Relaxed crystal structures

LaCrGe3 (P63/mmc), relaxed in PBE:
{"group": "P6_3/mmc", "cell": {"a": 6.212, "c": 5.758}, "sites": [["La", "2d", "1/3", "2/3", 0.75], ["Cr", "2a", 0, 0, 0], ["Ge", "6h", 0.1915, 0.383, 0.25]]}

LaCrSb2 (P4/nmm), relaxed in PBE:
{"group": "P4/nmm", "origin": 2, "cell": {"a": 4.383, "c": 10.928}, "sites": [["La", "2c", 0.25, 0.25, 0.238], ["Cr", "2b", 0.75, 0.25, 0.5], ["Sb", "2a", 0.75, 0.25, 0], ["Sb", "2c", 0.25, 0.25, 0.6557]]}

La2Cr3Au9 (P-4m2), relaxed in PBE:
{"group": "P-4m2", "cell": {"a": 7.157, "c": 5.408}, "sites": [["La", "2g", 0, 0.5, 0.7588], ["Cr", "1d", 0, 0, 0.5], ["Cr", "1b", 0.5, 0.5, 0], ["Cr", "1c", 0.5, 0.5, 0.5], ["Au", "1a", 0, 0, 0], ["Au", "8l", 0.3045, 0.2013, 0.745]]}
